Relaxed structures from a DFT study of the reaction (O)2GaEt* + H2O → (O)2Ga(OH)* + C2H6 (co-reactant's ligand exchange; following O-H* + GaEt3 → O-GaEt2* + C2H6 and then O-H* + O-GaEt2* → (O)2GaEt* + C2H6; the grafted Ga is bonded to two O and two OH of the surface) on hydroxylated β-Ga2O3(010), with 5.8 terminal OH and 5.8 bridging OH per nm²

They can include metastable forms and reference structures, such as a clean host or a free molecule. Learned potentials proposed many of the starting structures, and made any amorphous part.

A slab (C2Ga49H35O88), relaxed in r2SCAN+rVV10 with the first 64 atoms held:
174
Lattice="11.595 0 0 -2.9132 11.8541 0 0 0 27.5" pbc="T T F"
H 0.086 2.013 6
H 5.876 2.017 6.003
H 3.481 5.823 6.08
H 9.279 5.826 6.08
H 0.776 6.104 6.14
H 6.575 6.106 6.142
H 3.143 9.469 6.338
H 8.938 9.467 6.337
O 2.661 6.245 6.366
O 8.458 6.245 6.366
O -0.102 5.953 6.536
O 5.697 5.956 6.538
O 2.764 10.25 6.752
O 8.56 10.249 6.75
O -0.211 1.915 6.909
O 5.583 1.913 6.912
H -0.789 7.461 7.334
H 5.008 7.463 7.335
H 4.661 0.448 7.402
H 10.461 0.448 7.402
H -1.98 11.414 7.382
H 3.818 11.414 7.382
H 4.384 3.201 7.571
H 10.173 3.206 7.567
Ga 0.117 4.928 8.009
Ga 5.914 4.929 8.009
Ga 2.827 6.977 7.999
Ga 8.624 6.977 8
O 1.466 0.061 8.066
O 7.262 0.062 8.067
O -1.32 7.886 8.054
O 4.476 7.888 8.054
O 1.3 11.826 8.138
O 7.098 11.827 8.137
O 1.547 3.789 8.156
O 7.344 3.789 8.156
O 4.306 3.982 8.152
O 10.102 3.982 8.155
O 1.374 8.075 8.206
O 7.172 8.075 8.206
Ga 1.709 9.922 8.244
Ga 7.506 9.922 8.244
Ga 1.116 1.959 8.26
Ga 6.912 1.959 8.261
Ga 2.921 4.041 9.534
Ga 8.717 4.042 9.535
Ga 4.236 1.048 9.644
Ga 10.034 1.049 9.644
O 2.686 2.036 9.598
O 8.483 2.036 9.598
O 0.06 5.902 9.586
O 5.857 5.903 9.587
O 2.857 5.961 9.554
O 8.654 5.961 9.554
Ga -0.03 7.827 9.558
Ga 5.768 7.827 9.558
O 0.17 9.834 9.603
O 5.967 9.835 9.604
Ga -1.381 10.825 9.586
Ga 4.416 10.825 9.586
O 2.834 9.941 9.747
O 8.632 9.941 9.747
O 0.026 1.931 9.768
O 5.823 1.93 9.769
O 9.959 3.998 11.049
O -1.298 7.861 11.038
O 4.511 7.887 11.041
O 1.535 3.865 11.137
O 7.347 3.85 11.126
O 4.145 3.98 11.052
Ga 5.763 4.829 11.063
Ga -0.032 4.88 11.122
Ga 2.902 7.016 11.061
Ga 8.692 6.976 11.101
O 1.324 8.008 11.131
O 7.133 8.003 11.144
O -1.403 11.824 11.148
O 10.071 0.038 11.18
O 4.267 0.052 11.187
Ga 1.318 1.881 11.214
Ga 7.135 1.871 11.211
Ga 1.54 9.991 11.202
Ga 7.353 9.983 11.21
O 4.401 11.812 11.154
O 8.575 2.054 12.641
Ga 8.807 4.039 12.56
Ga 2.955 4.073 12.556
O 5.846 5.894 12.565
O 8.616 5.949 12.634
O 2.815 5.982 12.583
Ga -0.139 7.812 12.556
Ga 5.689 7.805 12.563
O 0.097 9.8 12.625
Ga 10.144 1.047 12.724
Ga 4.335 1.094 12.712
O 0.152 1.931 12.733
O 5.961 1.93 12.72
O 2.755 2.089 12.656
O 0.035 5.9 12.663
O 5.903 9.782 12.651
O 2.716 9.931 12.723
O 8.509 9.944 12.741
Ga -1.471 10.809 12.694
Ga 4.332 10.791 12.693
O 4.25 4.023 14.003
O 10.089 3.98 14.034
O 4.407 7.841 14.021
O -1.435 7.89 14.004
O 7.391 3.872 14.141
Ga 5.852 4.881 14.079
Ga 2.811 6.975 14.127
O 1.265 7.975 14.143
O 10.073 0.017 14.247
O 4.286 0.066 14.231
Ga 1.39 1.925 14.22
Ga 7.184 1.857 14.226
O 1.588 3.96 14.21
Ga 8.633 6.892 14.237
O 7.081 7.924 14.2
Ga 7.259 9.938 14.229
Ga 1.471 10.002 14.2
O -1.413 11.843 14.221
O 4.356 11.801 14.241
Ga 0.022 4.973 14.289
Ga -0.239 7.923 15.447
Ga 8.883 3.946 15.457
Ga 3.146 4.016 15.508
Ga 5.531 7.836 15.529
O 0.08 9.775 15.536
O 5.811 1.975 15.633
O 8.557 2.094 15.58
O 2.759 2.168 15.613
O 5.906 5.925 15.609
O 5.863 9.691 15.586
O 0.083 1.95 15.686
O 2.812 5.924 15.676
O 2.755 9.899 15.723
Ga 4.198 1.049 15.8
Ga 10.038 1.044 15.795
O 8.716 5.829 15.755
O -0.081 6.049 15.808
O 8.558 9.919 15.781
Ga -1.381 10.848 15.777
Ga 4.413 10.792 15.796
H 5.752 2.762 16.203
H 5.426 5.449 16.329
H 3.354 6.418 16.356
H 2.216 10.303 16.441
H 0.63 1.705 16.454
H 8.006 10.395 16.455
H 9.404 8.483 16.766
O 4.471 4.052 16.859
O 9.996 3.945 16.992
O 4.471 7.52 17.02
O -1.396 7.959 16.953
Ga 10.075 5.978 17.151
O 4.415 0.017 17.268
O 10.232 0.009 17.275
O -1.349 11.824 17.306
H 4.11 8.309 17.433
O 4.572 11.518 17.435
H 6.432 11.694 17.645
H 6.672 0.102 17.712
H 0.64 11.732 17.691
H 9.678 3.492 17.778
H 4.168 4.045 17.771
H -2.189 11.732 17.777
C 10.019 5.908 19.12
H 9.198 5.231 19.383
H -0.661 5.394 19.436
H 8.943 7.748 19.56
H -0.91 7.916 19.629
C -1.733 7.236 19.852
H 9.826 7.094 20.936

A slab (Ga49H31O89), relaxed in r2SCAN+rVV10 with the first 64 atoms held:
169
Lattice="11.595 0 0 -2.9132 11.8541 0 0 0 27.5" pbc="T T F"
H 0.086 2.013 6
H 5.876 2.017 6.003
H 3.481 5.823 6.08
H 9.279 5.826 6.08
H 0.776 6.104 6.14
H 6.575 6.106 6.142
H 3.143 9.469 6.338
H 8.938 9.467 6.337
O 2.661 6.245 6.366
O 8.458 6.245 6.366
O -0.102 5.953 6.536
O 5.697 5.956 6.538
O 2.764 10.25 6.752
O 8.56 10.249 6.75
O -0.211 1.915 6.909
O 5.583 1.913 6.912
H -0.789 7.461 7.334
H 5.008 7.463 7.335
H 4.661 0.448 7.402
H 10.461 0.448 7.402
H -1.98 11.414 7.382
H 3.818 11.414 7.382
H 4.384 3.201 7.571
H 10.173 3.206 7.567
Ga 0.117 4.928 8.009
Ga 5.914 4.929 8.009
Ga 2.827 6.977 7.999
Ga 8.624 6.977 8
O 1.466 0.061 8.066
O 7.262 0.062 8.067
O -1.32 7.886 8.054
O 4.476 7.888 8.054
O 1.3 11.826 8.138
O 7.098 11.827 8.137
O 1.547 3.789 8.156
O 7.344 3.789 8.156
O 4.306 3.982 8.152
O 10.102 3.982 8.155
O 1.374 8.075 8.206
O 7.172 8.075 8.206
Ga 1.709 9.922 8.244
Ga 7.506 9.922 8.244
Ga 1.116 1.959 8.26
Ga 6.912 1.959 8.261
Ga 2.921 4.041 9.534
Ga 8.717 4.042 9.535
Ga 4.236 1.048 9.644
Ga 10.034 1.049 9.644
O 2.686 2.036 9.598
O 8.483 2.036 9.598
O 0.06 5.902 9.586
O 5.857 5.903 9.587
O 2.857 5.961 9.554
O 8.654 5.961 9.554
Ga -0.03 7.827 9.558
Ga 5.768 7.827 9.558
O 0.17 9.834 9.603
O 5.967 9.835 9.604
Ga -1.381 10.825 9.586
Ga 4.416 10.825 9.586
O 2.834 9.941 9.747
O 8.632 9.941 9.747
O 0.026 1.931 9.768
O 5.823 1.93 9.769
O 9.959 3.993 11.044
O -1.3 7.866 11.037
O 4.51 7.883 11.042
O 7.347 3.848 11.126
O 1.534 3.862 11.138
O 4.145 3.98 11.051
Ga 5.764 4.828 11.062
Ga -0.033 4.873 11.111
Ga 2.9 7.014 11.064
Ga 8.693 6.975 11.102
O 1.325 8.011 11.132
O 7.134 8.002 11.144
O -1.405 11.826 11.149
O 10.076 0.039 11.183
O 4.267 0.053 11.187
Ga 1.317 1.882 11.218
Ga 7.135 1.868 11.21
Ga 1.542 9.994 11.203
Ga 7.355 9.982 11.212
O 4.403 11.81 11.154
O 8.577 2.048 12.639
Ga 8.808 4.034 12.556
Ga 2.96 4.069 12.558
O 0.041 5.91 12.638
O 5.849 5.889 12.565
O 8.623 5.946 12.636
O 2.814 5.979 12.587
Ga -0.14 7.821 12.554
Ga 5.691 7.801 12.562
O 0.094 9.806 12.63
Ga 10.145 1.042 12.732
Ga 4.336 1.095 12.712
O 0.153 1.929 12.745
O 5.964 1.926 12.721
O 2.754 2.088 12.657
O 5.908 9.779 12.651
O 2.717 9.935 12.722
O 8.515 9.941 12.743
Ga -1.473 10.82 12.698
Ga 4.337 10.788 12.693
O 4.257 4.018 14.001
O 10.106 3.974 14.014
O 4.413 7.838 14.02
O -1.428 7.877 14.016
O 7.403 3.866 14.14
Ga 5.861 4.873 14.079
Ga 2.816 6.976 14.13
O 1.273 7.983 14.138
O 1.484 -0.001 14.231
O 4.281 0.067 14.231
Ga 1.383 1.936 14.236
Ga 7.191 1.853 14.225
O 1.588 3.953 14.209
Ga 0.033 4.982 14.247
Ga 8.637 6.882 14.243
O 7.088 7.915 14.198
Ga 7.268 9.924 14.233
Ga 1.472 10.006 14.2
O 4.364 11.796 14.242
O 10.089 0.006 14.253
Ga -0.22 7.92 15.448
Ga 8.909 3.936 15.451
Ga 3.161 4.017 15.514
Ga 5.537 7.828 15.531
O 0.074 9.774 15.542
O 5.82 1.97 15.63
O 8.578 2.091 15.567
O 2.76 2.171 15.612
O 5.917 5.92 15.603
O 5.865 9.682 15.58
O 2.825 5.921 15.675
O 2.751 9.897 15.718
Ga 10.02 1 15.817
Ga 4.201 1.052 15.8
O 0.072 1.958 15.779
O 8.726 5.812 15.76
O -0.03 6.042 15.769
O 8.568 9.884 15.787
Ga -1.392 10.835 15.772
Ga 4.412 10.78 15.795
H 5.776 2.746 16.216
H 5.452 5.442 16.33
H 3.364 6.419 16.358
H 2.216 10.294 16.444
H 0.644 1.524 16.457
H 8.009 10.356 16.462
H -0.748 3.444 16.814
O 4.488 4.041 16.857
H 9.469 8.395 16.92
O 10.041 3.955 16.988
O 4.47 7.505 17.011
O -1.311 7.881 17.002
Ga -1.46 5.937 17.101
O 1.507 0.041 17.252
O 4.412 0.017 17.264
O 7.316 11.792 17.269
O 4.581 11.509 17.428
H 4.148 8.28 17.48
H 6.693 0.108 17.716
H 6.435 11.644 17.663
H 0.645 11.746 17.702
H 4.2 4.067 17.773
H -2.192 11.712 17.786
O 10.041 5.963 18.89
H 9.944 5.066 19.219

A slab (Ga49H31O89), relaxed in r2SCAN+rVV10 with the first 64 atoms held:
169
Lattice="11.595 0 0 -2.9132 11.8541 0 0 0 27.5" pbc="T T F"
H 0.086 2.013 6
H 5.876 2.017 6.003
H 3.481 5.823 6.08
H 9.279 5.826 6.08
H 0.776 6.104 6.14
H 6.575 6.106 6.142
H 3.143 9.469 6.338
H 8.938 9.467 6.337
O 2.661 6.245 6.366
O 8.458 6.245 6.366
O -0.102 5.953 6.536
O 5.697 5.956 6.538
O 2.764 10.25 6.752
O 8.56 10.249 6.75
O -0.211 1.915 6.909
O 5.583 1.913 6.912
H -0.789 7.461 7.334
H 5.008 7.463 7.335
H 4.661 0.448 7.402
H 10.461 0.448 7.402
H -1.98 11.414 7.382
H 3.818 11.414 7.382
H 4.384 3.201 7.571
H 10.173 3.206 7.567
Ga 0.117 4.928 8.009
Ga 5.914 4.929 8.009
Ga 2.827 6.977 7.999
Ga 8.624 6.977 8
O 1.466 0.061 8.066
O 7.262 0.062 8.067
O -1.32 7.886 8.054
O 4.476 7.888 8.054
O 1.3 11.826 8.138
O 7.098 11.827 8.137
O 1.547 3.789 8.156
O 7.344 3.789 8.156
O 4.306 3.982 8.152
O 10.102 3.982 8.155
O 1.374 8.075 8.206
O 7.172 8.075 8.206
Ga 1.709 9.922 8.244
Ga 7.506 9.922 8.244
Ga 1.116 1.959 8.26
Ga 6.912 1.959 8.261
Ga 2.921 4.041 9.534
Ga 8.717 4.042 9.535
Ga 4.236 1.048 9.644
Ga 10.034 1.049 9.644
O 2.686 2.036 9.598
O 8.483 2.036 9.598
O 0.06 5.902 9.586
O 5.857 5.903 9.587
O 2.857 5.961 9.554
O 8.654 5.961 9.554
Ga -0.03 7.827 9.558
Ga 5.768 7.827 9.558
O 0.17 9.834 9.603
O 5.967 9.835 9.604
Ga -1.381 10.825 9.586
Ga 4.416 10.825 9.586
O 2.834 9.941 9.747
O 8.632 9.941 9.747
O 0.026 1.931 9.768
O 5.823 1.93 9.769
O 9.959 3.995 11.049
O -1.297 7.864 11.039
O 4.511 7.887 11.041
O 7.347 3.85 11.128
O 1.535 3.863 11.135
O 4.145 3.98 11.052
Ga 5.763 4.829 11.063
Ga -0.032 4.876 11.116
Ga 2.902 7.015 11.062
Ga 8.693 6.979 11.097
O 1.325 8.008 11.132
O 7.133 8.005 11.142
O -1.404 11.823 11.149
O 10.073 0.04 11.182
O 4.267 0.052 11.187
Ga 1.318 1.881 11.214
Ga 7.135 1.87 11.211
Ga 1.541 9.992 11.204
Ga 7.353 9.984 11.211
O 4.401 11.812 11.154
O 8.576 2.053 12.644
Ga 8.808 4.036 12.561
Ga 2.956 4.071 12.558
O 5.847 5.894 12.564
O 8.619 5.949 12.627
O 2.815 5.981 12.584
Ga -0.136 7.814 12.556
Ga 5.69 7.807 12.563
O 0.098 9.8 12.627
Ga 10.145 1.046 12.728
Ga 4.336 1.091 12.713
O 0.153 1.931 12.735
O 5.962 1.926 12.722
O 2.756 2.085 12.655
O 0.034 5.901 12.654
O 5.904 9.785 12.651
O 2.716 9.935 12.725
O 8.511 9.944 12.742
Ga -1.471 10.81 12.696
Ga 4.333 10.792 12.694
O 4.254 4.02 14.002
O 10.085 3.98 14.041
O 4.408 7.842 14.02
O -1.428 7.889 14.014
O 7.389 3.869 14.143
Ga 5.852 4.882 14.079
Ga 2.815 6.973 14.128
O 1.271 7.978 14.143
O 4.283 0.066 14.234
Ga 1.393 1.922 14.221
Ga 7.185 1.855 14.229
O 1.596 3.957 14.199
Ga 8.631 6.901 14.221
O 7.079 7.926 14.19
Ga 7.262 9.938 14.232
Ga 1.474 10.005 14.204
O -1.418 11.841 14.225
O 4.359 11.8 14.243
O 10.081 0.018 14.253
Ga 0.028 4.96 14.266
Ga -0.222 7.92 15.449
Ga 8.871 3.946 15.461
Ga 3.154 4.016 15.511
Ga 5.531 7.836 15.529
O 0.078 9.77 15.542
O 5.811 1.972 15.634
O 8.561 2.096 15.584
O 2.757 2.171 15.616
O 5.91 5.928 15.606
O 5.867 9.689 15.587
O 0.074 1.973 15.681
O 8.713 5.838 15.734
O 2.817 5.922 15.675
O 2.755 9.904 15.724
Ga 4.196 1.049 15.806
Ga 10.04 1.044 15.805
O -0.054 6.041 15.78
O 8.568 9.893 15.782
Ga -1.384 10.844 15.781
Ga 4.416 10.791 15.8
H 5.756 2.756 16.21
H 5.437 5.45 16.329
H 3.356 6.419 16.358
H 2.218 10.31 16.445
H 0.617 1.772 16.463
H 8.016 10.366 16.458
H 9.447 8.421 16.845
O 4.483 4.049 16.856
O 9.974 3.985 17.014
O 4.466 7.516 17.014
O -1.341 7.909 17.008
Ga 10.103 5.949 17.083
O 4.414 0.01 17.266
O 10.252 -0.001 17.272
O -1.345 11.809 17.312
O 4.588 11.521 17.434
H 4.13 8.297 17.462
H 6.695 0.113 17.718
H 0.642 11.727 17.697
H 6.457 11.693 17.659
H 4.188 4.067 17.771
H -2.2 11.754 17.763
H 9.651 3.677 17.868
O 10.025 5.827 18.878
H -1.516 6.693 19.29

A slab (Ga49H31O89), relaxed in r2SCAN+rVV10 with the first 64 atoms held:
169
Lattice="11.595 0 0 -2.9132 11.8541 0 0 0 27.5" pbc="T T F"
H 0.086 2.013 6
H 5.876 2.017 6.003
H 3.481 5.823 6.08
H 9.279 5.826 6.08
H 0.776 6.104 6.14
H 6.575 6.106 6.142
H 3.143 9.469 6.338
H 8.938 9.467 6.337
O 2.661 6.245 6.366
O 8.458 6.245 6.366
O -0.102 5.953 6.536
O 5.697 5.956 6.538
O 2.764 10.25 6.752
O 8.56 10.249 6.75
O -0.211 1.915 6.909
O 5.583 1.913 6.912
H -0.789 7.461 7.334
H 5.008 7.463 7.335
H 4.661 0.448 7.402
H 10.461 0.448 7.402
H -1.98 11.414 7.382
H 3.818 11.414 7.382
H 4.384 3.201 7.571
H 10.173 3.206 7.567
Ga 0.117 4.928 8.009
Ga 5.914 4.929 8.009
Ga 2.827 6.977 7.999
Ga 8.624 6.977 8
O 1.466 0.061 8.066
O 7.262 0.062 8.067
O -1.32 7.886 8.054
O 4.476 7.888 8.054
O 1.3 11.826 8.138
O 7.098 11.827 8.137
O 1.547 3.789 8.156
O 7.344 3.789 8.156
O 4.306 3.982 8.152
O 10.102 3.982 8.155
O 1.374 8.075 8.206
O 7.172 8.075 8.206
Ga 1.709 9.922 8.244
Ga 7.506 9.922 8.244
Ga 1.116 1.959 8.26
Ga 6.912 1.959 8.261
Ga 2.921 4.041 9.534
Ga 8.717 4.042 9.535
Ga 4.236 1.048 9.644
Ga 10.034 1.049 9.644
O 2.686 2.036 9.598
O 8.483 2.036 9.598
O 0.06 5.902 9.586
O 5.857 5.903 9.587
O 2.857 5.961 9.554
O 8.654 5.961 9.554
Ga -0.03 7.827 9.558
Ga 5.768 7.827 9.558
O 0.17 9.834 9.603
O 5.967 9.835 9.604
Ga -1.381 10.825 9.586
Ga 4.416 10.825 9.586
O 2.834 9.941 9.747
O 8.632 9.941 9.747
O 0.026 1.931 9.768
O 5.823 1.93 9.769
O -1.294 7.875 11.043
O 4.51 7.889 11.045
O 7.347 3.85 11.127
O 1.53 3.862 11.135
O 4.138 3.982 11.058
O 9.942 3.991 11.083
Ga 5.763 4.824 11.061
Ga -0.044 4.86 11.096
Ga 2.906 7.011 11.064
Ga 8.696 6.985 11.083
O 1.328 8.011 11.135
O 7.133 8 11.131
O -1.412 11.824 11.149
O 4.411 11.818 11.146
O 10.086 0.04 11.184
O 4.262 0.05 11.188
Ga 1.318 1.883 11.218
Ga 7.136 1.879 11.21
Ga 1.548 9.997 11.205
Ga 7.354 9.981 11.209
Ga -0.119 7.819 12.55
O 8.581 2.044 12.647
O 2.75 2.074 12.638
Ga 8.795 4.041 12.628
Ga 2.951 4.064 12.571
O 0.018 5.897 12.625
O 5.829 5.884 12.564
O 2.803 5.98 12.586
O 8.629 5.968 12.615
Ga 5.701 7.799 12.562
O 0.108 9.808 12.645
O 5.916 9.787 12.637
Ga 10.147 1.045 12.73
Ga 4.334 1.086 12.723
O 5.965 1.908 12.718
O 2.727 9.947 12.72
O 8.529 9.912 12.73
Ga -1.469 10.804 12.688
Ga 4.349 10.791 12.68
O 0.143 1.957 12.753
O 4.205 4.016 14.034
O 4.438 7.84 14.032
O 7.368 3.864 14.091
Ga 5.812 4.846 14.072
Ga 2.848 6.969 14.127
O -1.376 7.887 14.058
O 1.319 8.009 14.127
O 10.135 0 14.247
Ga 7.21 1.829 14.214
Ga 1.404 1.914 14.223
O 1.577 3.938 14.198
O 9.974 4.048 14.197
Ga -0.005 4.89 14.176
Ga 8.638 6.955 14.167
O 7.087 7.95 14.151
Ga 7.278 9.931 14.223
Ga 1.506 10.039 14.212
O -1.436 11.83 14.222
O 4.399 11.778 14.236
O 4.299 0.083 14.261
Ga -0.103 7.933 15.429
Ga 5.561 7.824 15.54
O 5.865 2.005 15.611
O 2.759 2.125 15.553
O 8.622 2.064 15.556
Ga 3.114 4.007 15.577
O 5.893 5.919 15.568
O 5.898 9.683 15.591
O 0.093 9.761 15.6
Ga 8.581 3.949 15.652
O 0.072 6.032 15.664
O 2.85 5.957 15.676
O 8.676 5.962 15.722
O 2.77 9.914 15.732
Ga 10.072 1.014 15.801
Ga 4.25 1.121 15.835
O 0.086 2.013 15.785
O 8.608 9.832 15.776
Ga -1.382 10.838 15.774
Ga 4.444 10.782 15.798
H 6.145 2.688 16.274
H 6.348 5.418 16.299
H 3.408 6.429 16.352
H 2.242 10.349 16.445
H 0.678 1.626 16.467
H 8.043 10.277 16.454
Ga -1.41 5.931 16.739
O 7.1 4.031 16.857
O 4.549 7.529 17.06
H -0.851 3.654 17.165
O 3.91 3.829 17.198
O -1.055 7.681 17.246
O 4.46 0.019 17.255
O 9.945 4.193 17.275
H -1.828 8.254 17.339
O -1.395 11.833 17.29
O 7.355 11.819 17.271
O 4.604 11.5 17.44
H 4.34 4.63 17.511
H 4.232 8.322 17.501
H 6.707 0.087 17.721
H -2.253 11.744 17.733
H 6.47 11.671 17.653
H 0.705 11.779 17.723
H 7.346 3.852 17.768
